Relaxed point defects in Sn2O3 (Pca21)

Each is one defect in a periodic cell, named by the atoms that it adds and removes. Nearby atoms may have rearranged, and its site needn't be the most stable one. Unless it was free, the lattice is the bulk crystal's, which may come from another functional.

One Sn vacancy (O48Sn31, charge -2), loosely relaxed in r2SCAN+rVV10:
79
Lattice="5.7299 -9.7416 0 5.7299 9.7416 0 5.7299 0 10.5801" pbc="T T T"
O 9.82 -2.49 0.13
O 6.621 2.297 0.348
O 6.621 -7.427 0.358
O 6.605 -2.387 0.431
O 3.756 -2.303 0.371
O 9.44 2.513 0.514
O 3.678 2.596 0.564
O 6.693 7.26 0.589
Sn 5.3 -1.205 1.293
Sn 10.962 -1.242 1.307
Sn 2.387 1.181 1.31
Sn 8.128 1.162 1.306
Sn 5.347 -6.16 1.407
Sn 5.386 3.583 1.424
Sn 8.27 6.145 1.415
O 9.381 -0.162 2.18
O 3.67 -0.113 2.192
O 6.519 0.149 2.201
O 12.245 0.099 2.191
O 7.698 -7.462 3.012
O 4.847 -2.308 2.985
O 7.715 2.319 2.987
O 10.66 -2.244 3.075
O 7.752 -2.509 3.197
O 4.89 2.504 3.168
O 10.607 2.487 3.154
O 7.788 7.169 3.193
Sn 6.243 -3.578 3.919
Sn 9.042 -1.254 3.949
Sn 3.358 -1.191 3.929
Sn 8.965 -6.167 4.036
Sn 11.918 1.14 3.954
Sn 6.227 1.186 3.957
Sn 8.995 3.578 4.051
Sn 6.114 6.149 4.051
O 4.931 -0.096 4.839
O 7.813 0.133 4.85
O 13.525 0.093 4.84
O 10.625 -0.116 4.879
O 6.625 2.315 5.647
O 12.341 2.275 5.641
O 9.439 7.493 5.645
O 9.448 -2.319 5.699
O 9.425 -7.22 5.807
O 6.536 -2.542 5.799
O 12.283 -2.539 5.815
O 9.446 2.533 5.823
Sn 5.249 -1.179 6.576
Sn 10.95 -1.217 6.62
Sn 8.126 1.184 6.604
Sn 13.844 1.161 6.599
Sn 11.077 -6.149 6.688
Sn 11.111 3.575 6.709
Sn 8.229 6.188 6.695
Sn 8.123 -3.554 6.77
O 9.376 -0.116 7.518
O 15.126 -0.096 7.519
O 6.517 0.128 7.484
O 12.235 0.105 7.489
O 10.532 7.421 8.186
O 10.562 -2.317 8.322
O 7.699 2.316 8.288
O 13.408 2.305 8.277
O 10.609 -7.206 8.447
O 13.469 -2.489 8.413
O 7.668 -2.514 8.518
O 10.601 2.519 8.463
Sn 6.2 1.194 9.244
Sn 11.922 1.165 9.245
Sn 8.952 -6.169 9.336
Sn 9.046 -1.217 9.263
Sn 14.815 -1.233 9.28
Sn 8.959 3.611 9.345
Sn 11.919 -3.541 9.448
Sn 11.564 6.223 9.545
O 16.395 -0.082 10.147
O 7.799 0.136 10.132
O 13.55 0.123 10.122
O 10.609 -0.066 10.153

One Sn vacancy (O48Sn31, charge -4), loosely relaxed in r2SCAN+rVV10:
79
Lattice="5.7299 -9.7416 0 5.7299 9.7416 0 5.7299 0 10.5801" pbc="T T T"
O 9.644 -2.657 0.021
O 6.662 -7.396 0.314
O 3.875 -2.373 0.349
O 6.664 2.3 0.343
O 3.728 2.448 0.545
O 9.453 2.582 0.531
O 6.788 6.974 0.537
O 6.723 -2.494 0.574
Sn 5.336 -1.212 1.309
Sn 2.334 1.137 1.337
Sn 8.195 1.165 1.315
Sn 5.408 -6.142 1.414
Sn 5.369 3.533 1.41
Sn 8.323 6.08 1.415
Sn 8.701 -3.496 1.621
O 3.718 -0.122 2.169
O 6.5 0.184 2.187
O 9.361 -0.053 2.279
O 12.373 0.128 2.303
O 7.7 -7.3 2.995
O 10.278 -2.618 3.025
O 4.842 -2.303 3
O 7.681 2.369 2.989
O 7.667 -2.397 3.154
O 4.872 2.52 3.192
O 10.607 2.574 3.181
O 7.778 7.181 3.172
Sn 3.306 -1.16 3.894
Sn 9.128 -1.158 3.901
Sn 11.929 1.175 3.909
Sn 6.082 6.161 3.93
Sn 6.152 -3.561 3.981
Sn 6.229 1.196 3.954
Sn 8.98 -6.102 4.06
Sn 8.961 3.609 4.062
O 4.927 -0.098 4.81
O 10.69 -0.139 4.861
O 7.802 0.129 4.858
O 13.552 0.146 4.853
O 12.309 2.283 5.646
O 9.416 7.49 5.609
O 9.37 -2.226 5.711
O 6.599 2.313 5.657
O 9.409 -7.189 5.832
O 6.502 -2.529 5.777
O 12.223 -2.544 5.764
O 9.413 2.506 5.829
Sn 5.207 -1.164 6.562
Sn 10.934 -1.205 6.62
Sn 8.101 1.159 6.617
Sn 13.822 1.188 6.598
Sn 11.069 -6.125 6.679
Sn 8.119 -3.535 6.743
Sn 11.055 3.556 6.717
Sn 8.177 6.236 6.688
O 9.383 -0.107 7.547
O 15.094 -0.091 7.464
O 6.499 0.116 7.458
O 12.214 0.127 7.481
O 10.551 7.458 8.195
O 10.58 -2.323 8.316
O 7.673 2.283 8.285
O 13.426 2.296 8.302
O 10.627 -7.141 8.447
O 13.453 -2.39 8.399
O 7.692 -2.516 8.469
O 10.596 2.495 8.476
Sn 8.964 -6.148 9.345
Sn 9.036 -1.25 9.285
Sn 14.893 -1.166 9.31
Sn 6.165 1.151 9.258
Sn 11.935 1.155 9.262
Sn 11.953 -3.504 9.424
Sn 8.914 3.529 9.403
Sn 11.523 6.18 9.586
O 10.673 -0.151 10.138
O 16.275 0.033 10.074
O 7.824 0.13 10.114
O 13.504 0.079 10.164

One Sn vacancy (O48Sn31, charge -1, atomic moments summing to 0.8 μB), loosely relaxed in r2SCAN+rVV10:
79
Lattice="5.7299 -9.7416 0 5.7299 9.7416 0 5.7299 0 10.5801" pbc="T T T"
O 9.838 -2.496 0.122
O 6.62 -7.419 0.356
O 6.619 -2.37 0.44
O 3.768 -2.303 0.36
O 6.628 2.302 0.35
O 9.448 2.534 0.523
O 3.677 2.583 0.563
O 6.705 7.252 0.595
Sn 5.296 -1.187 1.289
Sn 10.968 -1.242 1.311
Sn 2.386 1.175 1.312
Sn 8.132 1.167 1.308
Sn 5.357 -6.174 1.411
Sn 5.374 3.576 1.419
Sn 8.291 6.15 1.418
O 9.384 -0.158 2.18
O 3.669 -0.12 2.195
O 12.245 0.103 2.192
O 6.52 0.15 2.202
O 7.692 -7.46 3.007
O 4.844 -2.317 2.977
O 7.714 2.32 2.99
O 10.662 -2.242 3.078
O 7.77 -2.511 3.18
O 4.885 2.512 3.172
O 10.61 2.508 3.154
O 7.795 7.167 3.191
Sn 6.252 -3.53 3.903
Sn 3.352 -1.188 3.936
Sn 9.051 -1.244 3.948
Sn 8.954 -6.177 4.041
Sn 11.917 1.142 3.954
Sn 6.224 1.187 3.958
Sn 8.978 3.583 4.06
Sn 6.12 6.156 4.053
O 4.933 -0.104 4.836
O 7.808 0.126 4.849
O 13.523 0.098 4.843
O 10.624 -0.109 4.879
O 6.624 2.316 5.648
O 12.342 2.277 5.643
O 9.442 7.483 5.64
O 9.444 -2.314 5.699
O 9.423 -7.221 5.811
O 6.529 -2.577 5.79
O 12.287 -2.543 5.82
O 9.442 2.526 5.821
Sn 5.246 -1.188 6.574
Sn 10.955 -1.213 6.614
Sn 8.122 1.176 6.603
Sn 13.843 1.156 6.606
Sn 11.071 -6.161 6.69
Sn 11.097 3.561 6.705
Sn 8.237 6.178 6.694
Sn 8.144 -3.562 6.776
O 9.381 -0.118 7.517
O 15.123 -0.107 7.52
O 6.515 0.115 7.481
O 12.237 0.101 7.495
O 10.523 7.404 8.18
O 10.552 -2.325 8.316
O 7.691 2.306 8.286
O 13.406 2.311 8.276
O 10.6 -7.205 8.449
O 13.466 -2.515 8.429
O 7.663 -2.507 8.511
O 10.601 2.531 8.466
Sn 6.193 1.188 9.238
Sn 11.925 1.17 9.246
Sn 8.943 -6.159 9.334
Sn 9.04 -1.206 9.26
Sn 14.814 -1.235 9.282
Sn 8.943 3.602 9.347
Sn 11.897 -3.494 9.459
Sn 11.579 6.228 9.543
O 10.608 -0.062 10.148
O 16.396 -0.086 10.147
O 7.791 0.138 10.134
O 13.555 0.129 10.124

One Sn vacancy (O48Sn31, charge -3, atomic moments summing to 0.8 μB), loosely relaxed in r2SCAN+rVV10:
79
Lattice="5.7299 -9.7416 0 5.7299 9.7416 0 5.7299 0 10.5801" pbc="T T T"
O 9.63 -2.44 0.144
O 6.666 -7.415 0.288
O 3.8 -2.319 0.348
O 6.684 2.332 0.347
O 6.689 -2.458 0.511
O 3.717 2.392 0.505
O 9.503 2.513 0.51
O 6.731 5.947 0.535
Sn 5.32 -1.214 1.321
Sn 2.34 1.124 1.339
Sn 8.178 1.184 1.348
Sn 5.441 -6.149 1.426
Sn 5.332 3.543 1.413
Sn 8.54 5.934 1.47
Sn 8.707 -3.509 1.629
O 3.72 -0.123 2.191
O 6.494 0.176 2.191
O 9.362 -0.046 2.282
O 12.346 0.103 2.251
O 7.67 -7.31 2.968
O 10.272 -2.63 3.001
O 4.83 -2.335 2.996
O 7.647 2.386 2.996
O 7.652 -2.415 3.15
O 7.771 7.171 3.065
O 4.838 2.491 3.201
O 10.586 2.57 3.178
Sn 3.299 -1.196 3.9
Sn 9.102 -1.168 3.894
Sn 11.912 1.155 3.869
Sn 6.095 6.115 3.859
Sn 8.954 -6.117 4.041
Sn 6.153 -3.575 4.011
Sn 6.192 1.18 3.962
Sn 8.944 3.613 4.06
O 10.683 -0.153 4.833
O 4.913 -0.141 4.838
O 7.793 0.135 4.841
O 13.532 0.12 4.831
O 12.288 2.26 5.62
O 9.405 7.444 5.623
O 12.223 -2.557 5.701
O 9.354 -2.216 5.718
O 6.588 2.315 5.654
O 9.393 -7.207 5.812
O 6.5 -2.522 5.806
O 9.418 2.512 5.823
Sn 5.186 -1.202 6.612
Sn 10.957 -1.211 6.58
Sn 8.1 1.163 6.588
Sn 13.804 1.18 6.569
Sn 8.125 6.157 6.622
Sn 11.037 -6.13 6.651
Sn 11.061 3.571 6.682
Sn 8.09 -3.472 6.846
O 6.495 0.129 7.444
O 15.062 -0.117 7.462
O 9.438 -0.049 7.515
O 12.235 0.104 7.495
O 10.589 -2.314 8.289
O 7.718 2.277 8.283
O 13.437 2.306 8.272
O 10.583 7.412 8.292
O 10.615 -7.168 8.422
O 13.42 -2.496 8.371
O 10.644 2.572 8.492
O 7.687 -2.352 8.553
Sn 9.145 -1.156 9.248
Sn 14.746 -1.197 9.232
Sn 6.184 1.202 9.217
Sn 11.954 1.202 9.255
Sn 8.966 -6.157 9.365
Sn 11.89 -3.55 9.428
Sn 8.929 3.538 9.411
O 16.42 -0.17 9.947
O 10.706 -0.112 10.148
O 7.798 0.08 10.124
O 13.54 0.139 10.142
Sn 11.725 7.593 10.148

One O vacancy (O47Sn32, charge +2), loosely relaxed in r2SCAN+rVV10:
79
Lattice="5.7299 -9.7416 0 5.7299 9.7416 0 5.7299 0 10.5801" pbc="T T T"
O 6.6 -7.41 0.338
O 3.927 -2.347 0.315
O 9.534 -2.327 0.34
O 6.616 2.253 0.359
O 3.733 2.509 0.544
O 9.428 2.515 0.529
O 6.641 7.265 0.515
Sn 11.015 -1.152 1.288
Sn 8.126 1.163 1.309
Sn 2.329 1.254 1.322
Sn 5.33 -6.152 1.42
Sn 5.089 -0.993 1.374
Sn 5.4 3.538 1.43
Sn 8.255 6.174 1.43
Sn 8.877 -3.708 1.75
O 9.397 -0.132 2.205
O 6.518 0.089 2.228
O 12.229 0.148 2.223
O 3.551 -0.062 2.263
O 10.445 -2.466 2.877
O 4.797 -2.273 2.947
O 7.663 -7.378 3.013
O 7.671 2.287 2.992
O 7.733 -2.507 3.065
O 4.859 2.507 3.178
O 10.579 2.536 3.169
O 7.702 7.234 3.172
Sn 9.027 -1.166 3.948
Sn 6.102 -3.555 3.983
Sn 3.286 -1.191 4.013
Sn 6.189 1.2 3.994
Sn 11.913 1.227 3.977
Sn 8.968 -6.171 4.094
Sn 8.931 3.567 4.06
Sn 6.104 6.139 4.092
O 10.67 -0.15 4.792
O 4.909 -0.114 4.854
O 7.778 0.125 4.863
O 13.507 0.143 4.866
O 9.507 -2.326 5.581
O 9.505 7.414 5.643
O 6.634 2.337 5.661
O 12.369 2.329 5.666
O 6.601 -2.502 5.753
O 12.337 -2.513 5.81
O 9.46 2.504 5.798
O 9.474 -7.194 5.853
Sn 5.272 -1.195 6.597
Sn 10.991 -1.175 6.558
Sn 8.131 1.193 6.612
Sn 13.864 1.192 6.614
Sn 8.22 -3.571 6.672
Sn 11.076 3.593 6.699
Sn 8.258 6.153 6.724
Sn 11.124 -6.163 6.754
O 9.404 -0.123 7.481
O 15.119 -0.135 7.493
O 6.539 0.107 7.498
O 12.257 0.107 7.489
O 10.518 -2.345 8.206
O 7.704 2.309 8.294
O 13.465 2.272 8.326
O 10.539 7.403 8.265
O 7.729 -2.52 8.445
O 10.618 -7.217 8.474
O 13.42 -2.532 8.505
O 10.619 2.523 8.457
Sn 9.047 -1.186 9.216
Sn 14.801 -1.202 9.241
Sn 6.21 1.18 9.241
Sn 11.944 1.178 9.23
Sn 11.743 -3.572 9.274
Sn 8.966 -6.171 9.359
Sn 8.984 3.566 9.363
Sn 11.832 6.168 9.36
O 10.658 -0.125 10.117
O 16.378 -0.104 10.128
O 13.474 0.012 10.186
O 7.804 0.111 10.166

One O vacancy (O47Sn32, charge -2), loosely relaxed in r2SCAN+rVV10:
79
Lattice="5.7299 -9.7416 0 5.7299 9.7416 0 5.7299 0 10.5801" pbc="T T T"
O 3.616 -2.316 0.345
O 6.634 2.327 0.333
O 6.655 -7.421 0.359
O 9.457 -2.304 0.38
O 3.757 2.543 0.535
O 9.47 2.492 0.517
O 6.53 7.183 0.516
Sn 5.411 -1.336 1.204
Sn 10.98 -1.189 1.308
Sn 2.461 1.16 1.298
Sn 8.105 1.199 1.316
Sn 5.399 -6.107 1.386
Sn 5.427 3.716 1.448
Sn 8.204 6.089 1.405
Sn 8.508 -3.876 1.453
O 3.731 -0.155 2.171
O 9.405 -0.093 2.213
O 6.537 0.143 2.226
O 12.28 0.101 2.185
O 7.741 -7.473 2.992
O 4.852 -2.35 3.021
O 10.605 -2.262 3.023
O 7.736 2.312 3.024
O 7.81 -2.603 3.107
O 10.65 2.547 3.151
O 4.9 2.601 3.183
O 7.743 7.199 3.159
Sn 3.367 -1.203 3.913
Sn 9.053 -1.198 3.939
Sn 6.191 1.205 3.944
Sn 11.941 1.165 3.932
Sn 8.937 -6.136 4.036
Sn 6.142 -3.622 3.992
Sn 8.998 3.604 4.026
Sn 6.107 6.167 4.042
O 4.927 -0.108 4.849
O 7.785 0.105 4.849
O 13.537 0.099 4.833
O 10.65 -0.112 4.856
O 9.46 -2.306 5.644
O 12.337 2.283 5.635
O 6.596 2.295 5.658
O 9.431 7.469 5.676
O 9.438 -7.224 5.81
O 6.559 -2.532 5.777
O 12.283 -2.522 5.814
O 9.43 2.537 5.799
Sn 5.243 -1.192 6.593
Sn 10.958 -1.201 6.624
Sn 8.107 1.192 6.594
Sn 13.842 1.174 6.595
Sn 11.06 -6.16 6.704
Sn 8.191 -3.578 6.688
Sn 11.083 3.575 6.677
Sn 8.161 6.206 6.768
O 9.356 -0.123 7.481
O 15.119 -0.107 7.51
O 6.504 0.125 7.497
O 12.243 0.114 7.49
O 10.572 -2.307 8.323
O 7.711 2.317 8.292
O 13.434 2.291 8.289
O 10.55 7.43 8.288
O 7.693 -2.502 8.419
O 10.596 2.529 8.424
O 10.602 -7.205 8.465
O 13.432 -2.48 8.53
Sn 9.052 -1.198 9.25
Sn 14.804 -1.18 9.264
Sn 6.202 1.206 9.256
Sn 11.91 1.192 9.251
Sn 11.819 6.143 9.338
Sn 8.941 -6.148 9.384
Sn 8.983 3.584 9.373
Sn 11.867 -3.448 9.733
O 16.385 -0.106 10.144
O 10.572 -0.033 10.116
O 7.764 0.112 10.134
O 13.497 0.084 10.164

One O vacancy (O47Sn32, charge +1, atomic moments summing to 0.7 μB), loosely relaxed in r2SCAN+rVV10:
79
Lattice="5.7299 -9.7416 0 5.7299 9.7416 0 5.7299 0 10.5801" pbc="T T T"
O 3.722 -2.323 0.327
O 6.627 2.285 0.345
O 6.63 -7.439 0.362
O 9.484 -2.29 0.352
O 3.73 2.518 0.534
O 9.44 2.5 0.517
O 6.564 7.231 0.502
Sn 5.251 -1.174 1.295
Sn 10.996 -1.153 1.289
Sn 2.398 1.183 1.311
Sn 8.118 1.171 1.315
Sn 5.348 -6.177 1.404
Sn 5.391 3.549 1.419
Sn 8.191 6.161 1.415
Sn 8.843 -3.696 1.743
O 3.665 -0.133 2.196
O 9.407 -0.117 2.221
O 6.529 0.117 2.225
O 12.264 0.101 2.216
O 10.434 -2.466 2.884
O 7.698 -7.439 2.998
O 4.803 -2.343 2.972
O 7.685 2.315 2.991
O 7.733 -2.512 3.096
O 4.869 2.519 3.17
O 10.603 2.511 3.16
O 7.692 7.243 3.162
Sn 6.107 -3.597 3.997
Sn 3.327 -1.196 3.958
Sn 9.036 -1.174 3.962
Sn 6.194 1.195 3.971
Sn 11.93 1.184 3.959
Sn 8.956 -6.193 4.079
Sn 8.962 3.57 4.055
Sn 6.113 6.138 4.082
O 10.684 -0.18 4.804
O 4.928 -0.125 4.837
O 13.53 0.12 4.847
O 7.787 0.122 4.858
O 9.494 -2.336 5.61
O 12.36 2.309 5.643
O 6.626 2.319 5.652
O 9.47 7.439 5.653
O 9.458 -7.224 5.829
O 6.577 -2.523 5.758
O 12.311 -2.527 5.817
O 9.457 2.494 5.797
Sn 5.262 -1.19 6.584
Sn 10.978 -1.205 6.596
Sn 8.118 1.19 6.607
Sn 13.85 1.18 6.6
Sn 11.096 -6.141 6.707
Sn 8.202 -3.595 6.67
Sn 11.079 3.58 6.686
Sn 8.216 6.176 6.753
O 9.381 -0.142 7.473
O 15.137 -0.099 7.494
O 6.524 0.117 7.495
O 12.241 0.112 7.482
O 10.563 -2.328 8.299
O 7.718 2.304 8.296
O 13.45 2.271 8.309
O 10.547 7.432 8.272
O 7.714 -2.519 8.415
O 10.609 2.536 8.45
O 10.634 -7.177 8.473
O 13.448 -2.44 8.485
Sn 9.026 -1.189 9.226
Sn 14.824 -1.153 9.241
Sn 6.209 1.203 9.241
Sn 11.922 1.181 9.234
Sn 11.821 6.158 9.325
Sn 8.955 -6.167 9.352
Sn 8.972 3.581 9.362
Sn 11.868 -3.219 9.651
O 10.608 -0.086 10.113
O 16.379 -0.08 10.139
O 7.771 0.104 10.147
O 13.478 0.049 10.175

One O vacancy (O47Sn32, charge -1, atomic moments summing to 0.5 μB), loosely relaxed in r2SCAN+rVV10:
79
Lattice="5.7299 -9.7416 0 5.7299 9.7416 0 5.7299 0 10.5801" pbc="T T T"
O 3.632 -2.323 0.336
O 6.638 2.327 0.334
O 6.653 -7.44 0.366
O 9.449 -2.29 0.384
O 3.733 2.537 0.53
O 9.459 2.495 0.518
O 6.523 7.194 0.51
Sn 5.418 -1.336 1.208
Sn 10.98 -1.181 1.312
Sn 2.453 1.143 1.304
Sn 8.106 1.191 1.322
Sn 5.38 -6.158 1.393
Sn 5.387 3.63 1.42
Sn 8.183 6.133 1.403
Sn 8.481 -3.79 1.484
O 3.733 -0.166 2.166
O 9.407 -0.094 2.219
O 6.536 0.144 2.222
O 12.279 0.094 2.197
O 7.735 -7.473 2.993
O 4.843 -2.356 3.02
O 10.571 -2.301 3.002
O 7.721 2.328 3.015
O 7.788 -2.574 3.12
O 10.64 2.521 3.157
O 4.892 2.563 3.173
O 7.732 7.222 3.161
Sn 3.37 -1.197 3.917
Sn 9.058 -1.19 3.947
Sn 6.2 1.195 3.949
Sn 11.948 1.162 3.943
Sn 8.952 -6.165 4.049
Sn 6.127 -3.614 4.016
Sn 9 3.598 4.036
Sn 6.111 6.168 4.053
O 4.932 -0.109 4.849
O 10.66 -0.123 4.85
O 13.542 0.1 4.837
O 7.792 0.11 4.85
O 9.469 -2.306 5.643
O 12.347 2.289 5.636
O 6.604 2.295 5.656
O 9.441 7.469 5.673
O 9.441 -7.224 5.817
O 6.56 -2.528 5.783
O 12.288 -2.521 5.819
O 9.434 2.531 5.803
Sn 5.246 -1.186 6.592
Sn 10.965 -1.196 6.618
Sn 8.112 1.188 6.596
Sn 13.844 1.172 6.594
Sn 11.076 -6.155 6.704
Sn 8.2 -3.579 6.685
Sn 11.088 3.579 6.678
Sn 8.179 6.201 6.762
O 9.368 -0.123 7.483
O 15.13 -0.094 7.512
O 6.513 0.119 7.498
O 12.247 0.112 7.489
O 10.572 -2.304 8.318
O 7.712 2.306 8.293
O 13.431 2.282 8.291
O 10.548 7.439 8.289
O 7.707 -2.502 8.419
O 10.605 2.535 8.432
O 10.618 -7.2 8.471
O 13.445 -2.456 8.515
Sn 9.052 -1.19 9.247
Sn 11.907 1.185 9.248
Sn 14.81 -1.162 9.262
Sn 6.207 1.198 9.254
Sn 11.824 6.157 9.321
Sn 8.942 -6.169 9.363
Sn 8.973 3.581 9.354
Sn 11.864 -3.373 9.677
O 16.383 -0.1 10.15
O 10.574 -0.037 10.121
O 7.762 0.101 10.139
O 13.495 0.091 10.165

One interstitial Sn atom (O48Sn33, charge +2), loosely relaxed in r2SCAN+rVV10:
81
Lattice="5.7299 -9.7416 0 5.7299 9.7416 0 5.7299 0 10.5801" pbc="T T T"
O 6.549 -7.482 0.336
O 3.74 -2.193 0.313
O 6.766 2.31 0.321
O 6.511 -2.362 0.379
O 9.444 -2.376 0.367
O 9.486 2.514 0.479
O 3.55 2.557 0.6
O 6.597 7.14 0.563
Sn 8.223 1.084 1.216
Sn 7.976 -3.491 1.318
Sn 10.984 -1.274 1.301
Sn 5.219 -1.076 1.266
Sn 2.291 1.087 1.25
Sn 5.36 -6.134 1.368
Sn 8.391 6.224 1.453
Sn 6.476 3.721 1.795
O 9.436 -0.157 2.206
O 3.655 -0.041 2.222
O 6.613 0.072 2.177
O 12.249 0.057 2.213
Sn 3.644 3.749 2.309
O 7.757 -7.358 2.94
O 4.78 -2.267 2.906
O 7.787 2.343 2.883
O 10.553 -2.341 3.007
O 5.163 2.513 3.004
O 7.686 -2.582 3.168
O 10.671 2.545 3.161
O 7.736 7.233 3.172
Sn 3.326 -1.161 3.948
Sn 9.046 -1.242 3.935
Sn 6.231 1.107 3.928
Sn 11.917 1.142 3.917
Sn 5.935 -3.535 4.08
Sn 9.061 3.602 4.077
Sn 6.101 6.17 4.067
Sn 8.048 -5.904 4.826
O 10.648 -0.119 4.83
O 7.825 0.114 4.818
O 13.511 0.146 4.845
O 4.923 -0.125 4.852
O 9.503 -2.332 5.624
O 6.627 2.281 5.588
O 12.386 2.395 5.582
O 9.531 7.397 5.592
O 9.355 -7.165 5.828
O 6.604 -2.528 5.808
O 12.331 -2.501 5.8
O 9.468 2.509 5.819
Sn 11.098 -6.179 6.623
Sn 5.262 -1.219 6.608
Sn 10.988 -1.175 6.571
Sn 13.877 1.124 6.632
Sn 8.099 1.192 6.596
Sn 8.23 6.144 6.665
Sn 8.239 -3.496 6.757
Sn 11.001 3.601 6.795
O 9.38 -0.107 7.449
O 15.125 -0.177 7.494
O 6.515 0.102 7.477
O 12.229 0.155 7.464
O 10.525 -2.285 8.244
O 13.396 2.333 8.234
O 7.667 2.302 8.288
O 10.56 7.376 8.285
O 10.567 -7.248 8.374
O 13.453 -2.56 8.412
O 7.709 -2.496 8.476
O 10.559 2.521 8.496
Sn 14.79 -1.267 9.237
Sn 9.052 -1.136 9.198
Sn 6.131 1.171 9.214
Sn 11.936 1.222 9.241
Sn 8.972 -6.171 9.303
Sn 11.77 -3.564 9.286
Sn 8.913 3.58 9.376
Sn 11.84 6.128 9.378
O 16.356 -0.168 10.149
O 10.597 0.005 10.12
O 7.715 0.075 10.095
O 13.528 0.081 10.062

One interstitial Sn atom (O48Sn33, charge +4), loosely relaxed in r2SCAN+rVV10:
81
Lattice="5.7299 -9.7416 0 5.7299 9.7416 0 5.7299 0 10.5801" pbc="T T T"
O 6.312 -7.475 0.307
O 9.507 -2.385 0.288
O 6.728 -2.85 0.417
O 3.816 -2.253 0.373
O 6.462 2.247 0.414
O 3.374 2.401 0.544
O 9.255 2.677 0.495
O 6.604 7.242 0.552
Sn 8.203 1.156 1.247
Sn 5.529 -1.577 1.275
Sn 10.895 -1.25 1.293
Sn 1.919 1.127 1.294
Sn 4.842 1.35 1.312
Sn 5.225 -6.124 1.446
Sn 8.432 -3.703 1.491
Sn 8.285 6.291 1.465
Sn 6.342 3.983 1.917
O 9.269 -0.206 2.208
O 3.51 0.045 2.151
O 6.349 0.132 2.152
O 12.058 0.024 2.321
O 7.597 2.392 2.887
O 7.509 -7.43 2.971
O 10.412 -2.427 2.957
O 4.743 -2.333 2.958
O 4.959 2.483 3.03
O 7.587 -2.466 3.056
O 10.464 2.454 3.154
O 7.695 7.294 3.183
Sn 3.313 -1.122 3.938
Sn 8.803 -6.176 4.005
Sn 8.996 -1.261 3.992
Sn 6.036 -3.592 4.093
Sn 6.253 1.2 4.1
Sn 11.815 1.194 4.054
Sn 6.063 6.242 4.101
Sn 8.988 3.574 4.18
O 4.937 -0.112 4.813
O 13.499 0.142 4.832
O 10.61 -0.191 4.872
O 7.843 0.168 4.856
O 6.749 2.429 5.622
O 12.403 2.366 5.646
O 9.535 7.435 5.571
O 9.519 -7.267 5.668
O 9.489 -2.379 5.661
O 6.624 -2.483 5.763
O 12.31 -2.544 5.836
O 9.546 2.489 5.858
Sn 11.069 -6.108 6.609
Sn 5.268 -1.204 6.583
Sn 10.974 -1.222 6.628
Sn 13.922 1.198 6.551
Sn 8.303 6.148 6.637
Sn 8.18 -3.621 6.705
Sn 8.182 1.213 6.666
Sn 11.162 3.598 6.788
O 6.524 0.144 7.418
O 12.3 0.1 7.418
O 15.148 -0.119 7.479
O 9.421 -0.112 7.558
O 13.454 2.333 8.249
O 10.558 -7.206 8.328
O 7.677 2.311 8.323
O 10.601 7.425 8.267
O 13.504 -2.549 8.376
O 10.636 -2.215 8.401
O 7.76 -2.563 8.471
O 10.615 2.48 8.511
Sn 11.896 -3.702 9.146
Sn 12.011 1.148 9.111
Sn 6.095 1.175 9.147
Sn 9.003 -6.074 9.223
Sn 14.801 -1.231 9.202
Sn 9.022 -1.187 9.269
Sn 8.965 3.567 9.365
Sn 11.828 6.166 9.381
O 7.665 0.068 10.112
O 13.482 0.063 10.136
O 16.29 -0.089 10.155
O 10.713 -0.035 10.313

One interstitial Sn atom (O48Sn33, charge -2), loosely relaxed in r2SCAN+rVV10:
81
Lattice="5.7299 -9.7416 0 5.7299 9.7416 0 5.7299 0 10.5801" pbc="T T T"
O 6.522 -7.448 0.346
O 3.709 -2.238 0.343
O 9.493 -2.205 0.432
O 6.609 2.28 0.405
O 9.369 2.444 0.427
O 3.594 2.613 0.412
O 6.49 -2.555 0.512
O 6.598 7.121 0.498
Sn 4.13 5.422 0.669
Sn 5.205 -6.154 1.307
Sn 5.21 -1.177 1.304
Sn 11.066 -1.179 1.291
Sn 8.121 1.083 1.263
Sn 2.411 1.26 1.258
Sn 8.302 6.135 1.421
Sn 7.388 -4.008 1.8
Sn 6.128 3.729 1.874
O 3.663 -0.062 2.219
O 9.459 -0.079 2.221
O 6.551 0.034 2.217
O 12.305 0.13 2.197
O 7.738 -7.452 3.01
O 4.775 -2.313 2.993
O 10.646 -2.276 2.999
O 7.701 2.249 2.96
O 10.623 2.592 3.14
O 4.961 2.544 3.179
O 7.735 7.188 3.166
O 7.677 -2.574 3.299
Sn 9.072 -1.249 3.905
Sn 11.924 1.216 3.937
Sn 9.006 -6.144 3.988
Sn 3.305 -1.18 3.951
Sn 6.19 1.112 3.953
Sn 8.948 3.622 4.058
Sn 6.093 6.155 4.074
Sn 5.859 -3.651 4.242
O 10.662 -0.106 4.825
O 7.803 0.075 4.82
O 4.903 -0.133 4.865
O 13.501 0.109 4.868
O 9.536 -2.319 5.633
O 6.621 2.278 5.606
O 12.336 2.325 5.645
O 9.499 7.405 5.633
O 9.443 -7.221 5.782
O 12.341 -2.528 5.822
O 9.434 2.496 5.762
O 6.598 -2.512 5.867
Sn 8.113 1.147 6.55
Sn 5.242 -1.217 6.624
Sn 11.013 -1.168 6.581
Sn 13.849 1.201 6.606
Sn 11.095 -6.165 6.667
Sn 8.25 -3.589 6.688
Sn 11.051 3.635 6.657
Sn 8.243 6.079 6.684
O 9.418 -0.088 7.464
O 15.105 -0.144 7.501
O 6.511 0.09 7.471
O 12.258 0.143 7.502
O 7.65 2.217 8.22
O 10.639 -2.252 8.3
O 13.439 2.329 8.293
O 10.603 7.374 8.308
O 10.589 -7.239 8.398
O 13.528 -2.579 8.449
O 7.821 -2.444 8.395
O 10.606 2.552 8.412
Sn 9.092 -1.139 9.224
Sn 6.179 1.173 9.22
Sn 8.876 3.551 9.22
Sn 11.974 6.02 9.188
Sn 8.976 -6.115 9.301
Sn 11.86 -3.619 9.29
Sn 14.82 -1.235 9.257
Sn 11.911 1.243 9.255
O 10.64 -0.058 10.15
O 16.388 -0.111 10.124
O 7.763 0.106 10.137
O 13.487 0.055 10.1
